Relaxed structures from a DFT study of an adlayer of CH3 on Mo(111)

They can include metastable forms and reference structures, such as a clean host or a free molecule. Learned potentials proposed many of the starting structures, and made any amorphous part.

A slab (C19H57Mo84), relaxed in rev-vdW-DF2 with the first 42 atoms held:
160
Lattice="11.7814 0 0 -5.8907 10.203 0 0 0 27.5" pbc="T T F"
Mo 9.257 0.486 6
Mo 1.683 1.943 6
Mo 5.891 3.401 6
Mo -1.683 4.859 6
Mo 2.525 6.316 6
Mo 6.732 7.774 6
Mo -0.841 9.231 6
Mo 6.732 0.972 6.909
Mo -0.841 2.429 6.909
Mo 3.366 3.887 6.909
Mo 7.574 5.344 6.909
Mo 0 6.802 6.909
Mo 4.208 8.26 6.909
Mo -3.366 9.717 6.909
Mo 0 0 7.818
Mo 4.208 1.458 7.818
Mo 8.415 2.915 7.818
Mo 0.842 4.373 7.818
Mo 5.049 5.83 7.818
Mo -2.525 7.288 7.818
Mo 1.683 8.745 7.818
Mo 9.257 0.486 8.727
Mo 1.683 1.943 8.727
Mo 5.891 3.401 8.727
Mo -1.683 4.859 8.727
Mo 2.525 6.316 8.727
Mo 6.732 7.774 8.727
Mo -0.841 9.231 8.727
Mo 6.732 0.972 9.636
Mo -0.841 2.429 9.636
Mo 3.366 3.887 9.636
Mo 7.574 5.344 9.636
Mo 0 6.802 9.636
Mo 4.208 8.26 9.636
Mo -3.366 9.717 9.636
Mo 0 0 10.545
Mo 4.208 1.458 10.545
Mo 8.415 2.915 10.545
Mo 0.842 4.373 10.545
Mo 5.049 5.83 10.545
Mo -2.525 7.288 10.545
Mo 1.683 8.745 10.545
Mo 9.257 0.467 11.449
Mo 5.886 3.395 11.434
Mo -1.674 4.874 11.449
Mo 1.681 1.938 11.49
Mo 2.522 6.307 11.467
Mo 6.748 7.769 11.466
Mo -0.861 9.22 11.476
Mo -0.839 2.415 12.32
Mo 7.56 5.334 12.349
Mo 4.207 8.26 12.335
Mo 6.725 0.956 12.373
Mo 3.363 3.864 12.361
Mo -0.042 6.819 12.374
Mo -3.368 9.667 12.426
Mo 8.442 2.93 13.215
Mo 5.072 5.822 13.243
Mo 4.195 1.424 13.286
Mo 0.841 4.429 13.314
Mo -2.534 7.278 13.34
Mo 1.675 8.732 13.262
Mo 5.902 10.174 13.286
Mo 9.288 0.488 14.242
Mo 1.7 1.882 14.209
Mo 5.855 3.38 14.203
Mo -1.723 4.859 14.209
Mo 2.497 6.322 14.16
Mo 6.684 7.726 14.295
Mo -0.846 9.238 14.326
Mo -0.755 2.506 14.859
Mo 6.78 0.997 14.989
Mo 3.251 3.908 15.007
Mo 4.098 8.142 15.004
Mo 7.601 5.247 15.099
Mo 0.101 6.81 15.155
Mo -3.445 9.586 15.246
H 1.26 0.694 15.676
H 4.769 3.045 15.762
H -1.862 8.689 15.827
H 8.212 0.286 15.931
Mo 4.976 5.735 15.898
Mo 4.114 1.399 16.047
Mo 8.367 2.748 16.029
H -1.562 4.407 16.024
C 10.019 1.315 16.127
Mo -2.566 7.043 16.144
Mo 5.583 10.045 16.091
C 6.437 3.928 16.18
H 6.331 7.395 16.189
Mo 1.674 8.786 16.177
C -1.068 5.474 16.282
C -0.246 9.921 16.3
Mo 1.054 4.578 16.353
H 1.398 2.01 16.537
C 2.283 2.648 16.456
H -0.097 3.191 16.475
C -4.645 8.251 16.466
H 5.871 0.798 16.781
H 6.695 3.032 16.877
H 3.559 7.852 16.87
H 5.823 4.368 17.033
H 9.598 1.272 17.147
H 3.904 4.319 17.114
H 3.25 6.059 17.119
C 0.878 6.804 17.222
C 4.051 8.881 17.174
H -0.562 9.38 17.187
C 3.013 4.989 17.279
C 8.239 5.324 17.261
H -4.119 7.655 17.278
H 6.537 8.816 17.272
H -1.062 5.304 17.368
H -3.318 9.428 17.446
H 3.266 9.619 17.42
H 2.637 2.755 17.483
C 3.062 0.201 17.569
H 8.818 4.436 17.563
H 1.79 7.328 17.62
H 1.082 5.825 17.784
H -2.907 6.1 17.806
H 0.038 7.12 17.843
H 7.342 5.353 17.877
H 2.332 0.825 18.079
H 4.423 8.525 18.144
C 4.761 2.184 18.169
H 5.22 3.178 18.247
C 5.383 6.298 18.155
C -0.042 0.509 18.253
H 0.433 1.496 18.294
C 8.368 2.439 18.302
H -2.029 10.159 18.273
H 2.95 4.853 18.376
H 6.202 6.988 18.405
C -2.018 7.563 18.382
H -1.318 8.401 18.438
C 1.362 9.356 18.414
H 7.064 0.221 18.543
H 9.329 2.875 18.628
C 0.57 4.049 18.561
H 4.474 6.702 18.624
H 8.361 1.405 18.663
H 5.457 1.484 18.657
H -0.45 3.65 18.668
H 5.578 5.365 18.716
H 10.768 0.591 18.762
H 3.867 2.202 18.812
H 7.558 2.982 18.811
H 0.49 8.824 18.815
H 1.265 3.271 18.908
H -5.32 10.019 18.854
H -1.57 6.729 18.951
H -2.909 7.874 18.955
H 2.218 9.075 19.05
H 0.657 4.887 19.277
H 7.963 5.38 20.406
H -2.159 4.717 20.548
C 8.744 5.063 21.108
H 8.365 4.242 21.728
H -2.754 5.908 21.746

A slab (C19H57Mo84), relaxed in rev-vdW-DF2 with the first 42 atoms held:
160
Lattice="11.7814 0 0 -5.8907 10.203 0 0 0 27.5" pbc="T T F"
Mo 9.257 0.486 6
Mo 1.683 1.943 6
Mo 5.891 3.401 6
Mo -1.683 4.859 6
Mo 2.525 6.316 6
Mo 6.732 7.774 6
Mo -0.841 9.231 6
Mo 6.732 0.972 6.909
Mo -0.841 2.429 6.909
Mo 3.366 3.887 6.909
Mo 7.574 5.344 6.909
Mo 0 6.802 6.909
Mo 4.208 8.26 6.909
Mo -3.366 9.717 6.909
Mo 0 0 7.818
Mo 4.208 1.458 7.818
Mo 8.415 2.915 7.818
Mo 0.842 4.373 7.818
Mo 5.049 5.83 7.818
Mo -2.525 7.288 7.818
Mo 1.683 8.745 7.818
Mo 9.257 0.486 8.727
Mo 1.683 1.943 8.727
Mo 5.891 3.401 8.727
Mo -1.683 4.859 8.727
Mo 2.525 6.316 8.727
Mo 6.732 7.774 8.727
Mo -0.841 9.231 8.727
Mo 6.732 0.972 9.636
Mo -0.841 2.429 9.636
Mo 3.366 3.887 9.636
Mo 7.574 5.344 9.636
Mo 0 6.802 9.636
Mo 4.208 8.26 9.636
Mo -3.366 9.717 9.636
Mo 0 0 10.545
Mo 4.208 1.458 10.545
Mo 8.415 2.915 10.545
Mo 0.842 4.373 10.545
Mo 5.049 5.83 10.545
Mo -2.525 7.288 10.545
Mo 1.683 8.745 10.545
Mo 1.686 1.947 11.442
Mo 9.252 0.468 11.473
Mo 5.898 3.405 11.479
Mo -1.684 4.847 11.454
Mo 2.523 6.333 11.458
Mo 6.727 7.767 11.451
Mo -0.846 9.252 11.472
Mo 3.355 3.881 12.342
Mo -0.011 6.793 12.305
Mo -3.375 9.716 12.349
Mo 6.757 0.953 12.39
Mo -0.843 2.412 12.354
Mo 7.573 5.344 12.363
Mo 4.196 8.267 12.401
Mo -2.525 7.272 13.248
Mo 4.25 1.516 13.313
Mo 8.407 2.892 13.285
Mo 0.865 4.441 13.253
Mo 5.048 5.845 13.261
Mo 1.658 8.747 13.299
Mo 5.867 10.168 13.279
Mo 1.722 1.966 14.205
Mo 5.882 3.348 14.185
Mo -1.688 4.821 14.219
Mo 2.52 6.368 14.158
Mo 6.713 7.744 14.221
Mo -0.842 9.196 14.189
Mo 9.242 0.493 14.3
Mo -0.702 2.499 14.939
Mo 3.383 3.992 15.031
Mo 0.023 6.804 14.994
Mo -3.24 9.724 14.951
Mo 7.494 5.234 15.121
Mo 6.618 0.919 15.196
Mo 4.111 8.169 15.221
H 1.516 0.884 15.668
Mo 5.894 10.105 15.842
H 8.174 0.146 15.938
H 6.553 6.691 15.883
Mo 8.485 2.79 16.048
Mo 4.962 5.837 16.032
Mo -2.697 7.151 15.971
C 2.263 2.655 16.136
Mo 1.017 4.487 16.143
C -4.346 8.498 16.141
Mo 1.586 8.608 16.098
C 10.047 1.247 16.157
Mo 4.019 1.417 16.19
H -1.448 5.389 16.177
C -2.561 4.979 16.322
H -0.433 3.482 16.468
C 6.746 4.206 16.891
H 6.849 3.053 17.004
H 5.648 4.073 17.008
H 3.866 4.349 17.03
C 5.783 0.077 17.062
H 3.123 6.122 17.093
C 0.535 6.659 17.096
H 9.802 0.955 17.175
H 1.924 2.453 17.156
C 2.938 5.022 17.153
H -4.545 8.136 17.156
H -0.066 9.154 17.178
H 4.664 0.049 17.35
H -2.463 4.534 17.332
H 4.05 8.254 17.284
C 4.898 8.992 17.4
H 1.433 7.238 17.507
H 1.521 0.428 17.553
H 0.794 5.691 17.652
H -0.312 6.971 17.715
C 2.602 0.453 17.839
H 7.131 4.655 17.813
H 6.277 0.508 17.944
H 5.654 8.457 17.973
H 4.451 9.736 18.07
H 2.839 4.782 18.223
C 5.313 6.192 18.245
C -2.443 7.212 18.192
H -3.051 9.64 18.17
C 4.528 2.297 18.266
C 8.639 2.464 18.282
H 5.476 2.845 18.338
C 0.442 3.846 18.32
C 2.096 8.903 18.327
H 0.372 2.75 18.404
H 6.313 6.603 18.456
H -1.867 8.1 18.509
H 2.516 9.905 18.472
H 8.041 1.591 18.587
H 9.68 2.298 18.593
H 3.725 2.946 18.645
H -0.543 4.253 18.602
H -1.958 6.316 18.61
H 2.635 1.11 18.719
H 4.564 6.849 18.706
H -3.433 7.284 18.674
H 8.25 3.329 18.839
H 5.241 5.221 18.759
H 2.792 8.181 18.781
H 1.16 8.842 18.905
H 4.607 1.465 18.979
H 1.174 4.193 19.07
H -4.978 9.683 20.164
H 7.935 5.146 20.586
H 5.679 8.408 20.737
H -0.58 1.966 20.804
H 6.699 3.87 20.834
H -4.331 8.146 20.822
H 9.943 0.698 20.935
C -5.132 8.891 20.909
C 7.157 4.769 21.264
C 10.353 1.604 21.398
H 9.577 2.377 21.434
H 6.391 5.541 21.399
H -5.116 9.33 21.913
H 7.609 4.521 22.232
H 10.693 1.371 22.415

A slab (C21H63Mo84), relaxed in rev-vdW-DF2 with the first 42 atoms held:
168
Lattice="11.7814 0 0 -5.8907 10.203 0 0 0 27.5" pbc="T T F"
Mo 9.257 0.486 6
Mo 1.683 1.943 6
Mo 5.891 3.401 6
Mo -1.683 4.859 6
Mo 2.525 6.316 6
Mo 6.732 7.774 6
Mo -0.841 9.231 6
Mo 6.732 0.972 6.909
Mo -0.841 2.429 6.909
Mo 3.366 3.887 6.909
Mo 7.574 5.344 6.909
Mo 0 6.802 6.909
Mo 4.208 8.26 6.909
Mo -3.366 9.717 6.909
Mo 0 0 7.818
Mo 4.208 1.458 7.818
Mo 8.415 2.915 7.818
Mo 0.842 4.373 7.818
Mo 5.049 5.83 7.818
Mo -2.525 7.288 7.818
Mo 1.683 8.745 7.818
Mo 9.257 0.486 8.727
Mo 1.683 1.943 8.727
Mo 5.891 3.401 8.727
Mo -1.683 4.859 8.727
Mo 2.525 6.316 8.727
Mo 6.732 7.774 8.727
Mo -0.841 9.231 8.727
Mo 6.732 0.972 9.636
Mo -0.841 2.429 9.636
Mo 3.366 3.887 9.636
Mo 7.574 5.344 9.636
Mo 0 6.802 9.636
Mo 4.208 8.26 9.636
Mo -3.366 9.717 9.636
Mo 0 0 10.545
Mo 4.208 1.458 10.545
Mo 8.415 2.915 10.545
Mo 0.842 4.373 10.545
Mo 5.049 5.83 10.545
Mo -2.525 7.288 10.545
Mo 1.683 8.745 10.545
Mo 1.692 1.954 11.441
Mo 6.727 7.758 11.447
Mo 9.245 0.482 11.453
Mo 5.897 3.408 11.461
Mo -1.68 4.854 11.462
Mo 2.53 6.331 11.48
Mo -0.844 9.223 11.466
Mo 3.351 3.865 12.338
Mo 6.73 0.92 12.377
Mo -0.858 2.428 12.357
Mo 7.578 5.335 12.378
Mo -0.031 6.781 12.39
Mo 4.212 8.269 12.359
Mo -3.347 9.716 12.355
Mo 0.029 0.013 13.202
Mo 4.251 1.484 13.237
Mo 8.4 2.901 13.264
Mo 0.873 4.427 13.315
Mo 5.061 5.82 13.294
Mo -2.522 7.284 13.275
Mo 1.637 8.739 13.302
Mo 2.491 6.339 14.142
Mo 1.706 1.983 14.214
Mo 5.885 3.337 14.168
Mo -1.775 4.854 14.205
Mo 6.754 7.778 14.204
Mo 9.243 0.534 14.263
Mo -0.83 9.104 14.271
Mo -0.756 2.491 14.892
Mo 4.201 8.283 14.965
Mo -3.31 9.795 14.998
Mo 6.658 0.997 15.146
Mo 3.507 3.952 15.085
Mo 7.458 5.202 15.124
Mo -0.039 6.631 15.244
H 1.306 5.246 15.283
H 0.66 1.539 15.722
H 6.534 6.774 15.73
H 3.219 9.664 15.883
Mo 4.008 1.357 16.047
Mo 8.326 2.742 16.028
Mo 4.977 5.847 15.957
Mo -2.685 7.167 15.996
Mo 5.851 10.051 15.96
C 9.919 1.346 16.14
H -1.677 4.197 16.113
Mo 1.687 8.668 16.106
C 2.273 2.713 16.187
C -4.377 8.54 16.192
H -0.884 8.771 16.234
C -0.386 9.813 16.412
C -1.239 5.242 16.459
C 3.365 7.274 16.627
H 2.616 6.493 16.835
H 2.388 1.976 17.036
Mo 1.525 4.425 17.016
C 6.374 2.089 17.129
H -2.134 5.587 17.088
H 9.794 0.96 17.16
C 3.656 4.469 17.238
H -0.44 6.981 17.175
H -4.625 8.135 17.178
H 0.462 9.697 17.189
H -1.105 10.125 17.237
H 5.348 2.509 17.26
H -0.647 4.864 17.34
H 6.886 3.065 17.378
C 6.478 5.412 17.512
H 7.588 5.374 17.485
C 0.582 7.375 17.464
H -0.142 2.245 17.643
H 3.843 7.551 17.59
H 4.044 3.639 17.843
H 3.911 5.37 17.831
H 6.576 1.459 18.01
H 6.276 6.388 18.005
H 1.129 6.561 17.96
C 5.6 9.631 18.114
H 8.612 0.228 18.171
C 0.495 2.921 18.233
C 8.88 3.161 18.164
H 6.143 4.605 18.178
C -2.549 7.503 18.222
C 2.148 9.499 18.208
C 3.573 0.988 18.326
H -1.84 3.358 18.31
H 0.209 7.992 18.299
H -2.301 8.559 18.405
H 5.501 8.569 18.391
H 2.679 0.378 18.518
H -5.204 9.977 18.503
H 8.318 3.984 18.63
H 4.814 10.19 18.637
H 1.255 2.305 18.735
H 8.63 2.256 18.744
H -1.812 6.877 18.749
H -3.526 7.315 18.696
H 2.744 8.738 18.731
H 3.424 1.975 18.794
H 4.411 0.523 18.875
H 1.275 9.691 18.859
H -0.11 3.387 19.023
C 1.855 4.981 19.15
H 2.502 5.864 19.28
H 2.34 4.139 19.665
H 0.892 5.184 19.65
H 5.044 6.278 20.128
H 4.112 7.747 20.577
H 10.744 1.581 20.688
H 8.069 5.883 20.709
H 9.301 0.526 20.808
H -4.724 9.522 20.879
C 4.747 6.935 20.956
H 7.217 4.361 21.117
H -3.118 8.755 21.071
H 8.996 4.46 21.279
C 10.05 1.088 21.381
C 8.056 5.016 21.381
H 5.644 7.361 21.42
H 2.553 0.285 21.465
C -3.81 9.498 21.485
H 4.188 6.348 21.695
H 10.607 0.399 22.027
H 9.547 1.844 21.995
H 7.939 5.36 22.416
H -4.061 9.233 22.519
